Relaxed surfaces of SnCdIn2As4 (I-42m)

Miller indices refer to the conventional cell with roughly a = 6.1 Å, c = 12.1 Å. A slab's termination, or an adsorbate's site, needn't be the most stable one. Unless it was free, the lattice is the bulk crystal's, which may come from another functional.

A (110) slab (12 As, 3 Cd, 6 In and 3 Sn atoms), relaxed in r2SCAN+rVV10 with the first 8 atoms held:
24
Lattice="7.4136 0 0 -2.3928 7.0169 0 0 0 25.1825" pbc="T T F"
In 3.707 0 11.521
As 3.73 2.636 11.504
In -1.196 3.508 11.521
As -1.173 6.144 11.539
Sn 0 0 13.678
As 0.026 2.613 13.678
Cd 2.51 3.508 13.678
As 2.556 6.149 13.678
As -1.3 6.235 6.786
As 3.592 2.734 7.091
In 3.317 0.157 7.682
In 5.943 3.827 7.682
Cd -2.251 6.916 9.193
Sn 2.501 3.515 9.343
As 0.056 2.569 9.387
As 2.608 6.135 9.387
As -1.166 6.139 15.805
As 3.775 2.604 15.854
In -1.146 3.499 15.898
In 1.339 6.972 15.898
Cd 7.04 0.268 17.539
Sn 2.171 3.752 17.51
As -0.09 2.795 18.231
As 2.346 6.2 18.231

A (102) slab (20 As, 5 Cd, 10 In and 5 Sn atoms), relaxed in r2SCAN+rVV10:
40
Lattice="6.101 0 0 0 17.155 0 0 0 22.9854" pbc="T T F"
As 1.362 4.368 6.843
As 1.55 8.636 6.888
As 1.37 17.084 6.974
As 1.494 12.794 7.07
Cd 2.644 2.191 7.519
In 2.716 6.402 7.653
In 2.753 15.02 7.737
Sn 2.773 10.667 7.789
As 4.696 2.151 9.199
In 0.2 4.273 9.197
Cd 0.224 8.538 9.246
Sn 0.116 0.027 9.251
As 4.724 6.423 9.34
In 0.098 12.838 9.36
As 4.73 15.017 9.405
As 4.716 10.659 9.469
In 3.171 2.163 11.342
As 1.598 0.018 11.438
As 1.633 4.307 11.463
Sn 3.225 6.408 11.493
As 1.633 8.508 11.523
As 1.598 12.797 11.547
Cd 3.099 14.985 11.493
In 3.171 10.652 11.643
As 4.716 2.156 13.516
As 4.724 6.393 13.646
As 4.73 14.953 13.58
In 0.098 17.133 13.625
Cd 0.224 4.278 13.739
Sn 0.116 12.789 13.735
In 0.2 8.542 13.789
As 4.696 10.664 13.787
Sn 2.773 2.148 15.197
In 2.753 14.95 15.248
In 2.716 6.414 15.332
Cd 2.644 10.625 15.467
As 1.494 0.021 15.915
As 1.37 12.886 16.011
As 1.55 4.179 16.097
As 1.362 8.447 16.142

A (103) slab (32 As, 8 Cd, 16 In and 8 Sn atoms), relaxed in r2SCAN+rVV10:
64
Lattice="6.101 0 0 0 21.9182 0 0 0 27.806" pbc="T T F"
As 4.549 2.086 7.329
Sn 5.346 21.527 7.752
As 2.445 12.15 8.098
As 4.222 6.332 8.185
As 1.502 16.858 8.219
In 5.668 4.153 8.475
In 2.926 14.689 8.752
As 1.58 21.382 9.008
Cd 2.813 18.971 9.067
Cd 5.502 8.364 9.187
As 4.296 10.866 9.283
In 3.006 1.664 9.441
In 0.316 12.396 9.835
As 1.553 3.794 10.106
As 4.964 14.582 10.348
Sn 2.965 5.987 10.448
Sn 0.223 16.78 10.506
As 1.465 8.129 10.919
As 4.749 18.865 10.858
In 0.109 21.056 11.221
In 3.133 10.169 11.549
As 4.575 1.219 11.567
As 1.575 12.173 12.126
Cd 6.015 3.357 12.155
Cd 3.243 14.23 12.362
As 4.496 5.503 12.561
As 1.702 16.374 12.645
In 3.258 18.466 13.024
In 0.032 7.517 13.075
As 1.653 20.577 13.295
As 4.616 9.601 13.638
Sn 3.081 0.807 13.664
Sn 0.03 11.691 14.142
As 1.565 2.897 14.168
As 4.703 13.84 14.511
In 3.082 4.981 14.731
In 0.207 15.951 14.782
As 1.446 6.995 15.245
As 4.753 18.042 15.161
Cd 0.193 20.186 15.444
As 4.626 0.326 15.68
Cd 2.965 9.141 15.651
As 1.525 11.279 16.239
In 0.082 2.329 16.257
In 3.16 13.361 16.585
As 4.516 4.369 16.887
As 1.699 15.551 16.948
Sn 3.274 17.637 17.3
Sn 6.015 6.511 17.358
As 1.914 19.834 17.458
As 4.603 8.704 17.7
In 3.366 0.102 17.971
In 6.056 10.834 18.365
As 1.245 1.632 18.523
Cd 2.452 4.134 18.619
Cd 5.863 15.445 18.739
As 4.63 13.034 18.798
In 5.977 19.728 19.054
In 2.618 8.345 19.331
As 1.171 6.166 19.621
As 4.552 17.558 19.587
As 5.495 0.348 19.708
Sn 2.295 12.889 20.054
As 1.498 10.412 20.477

A (211) slab (16 As, 4 Cd, 8 In and 4 Sn atoms), relaxed in r2SCAN+rVV10 with the first 12 atoms held:
32
Lattice="7.4136 0 0 -0.1176 11.3751 0 0 0 24.6743" pbc="T T F"
In 1.196 2.428 10.516
As 6.123 3.229 10.863
Cd 7.296 9.739 11.182
As 4.811 10.568 11.522
In 6.1 5.675 11.847
As 3.612 6.488 12.162
Sn 4.903 1.61 12.512
As 2.439 2.413 12.841
In 3.589 8.921 13.178
As 1.102 9.722 13.525
Cd 2.393 4.857 13.843
As 7.322 5.685 14.183
As 4.74 0.705 7.3
Sn 6.679 10.723 7.866
As 3.406 8.008 7.975
In 5.941 7.972 8.404
As 2.181 4.003 8.619
Cd 4.492 2.815 8.837
In 3.543 10.433 9.136
As 1.24 0.019 9.499
Sn 2.546 6.29 9.772
As 0.096 7.214 10.277
In 1.249 0.729 14.661
As 6.074 1.665 14.886
Sn -0.034 8.137 15.198
In 5.525 4.231 15.403
As 4.949 8.988 15.467
Cd 4.326 0.093 16.092
As 3.256 4.731 16.449
In 3.28 7.31 16.522
As 1.838 11.301 17.125
As 1.303 8.865 17.386
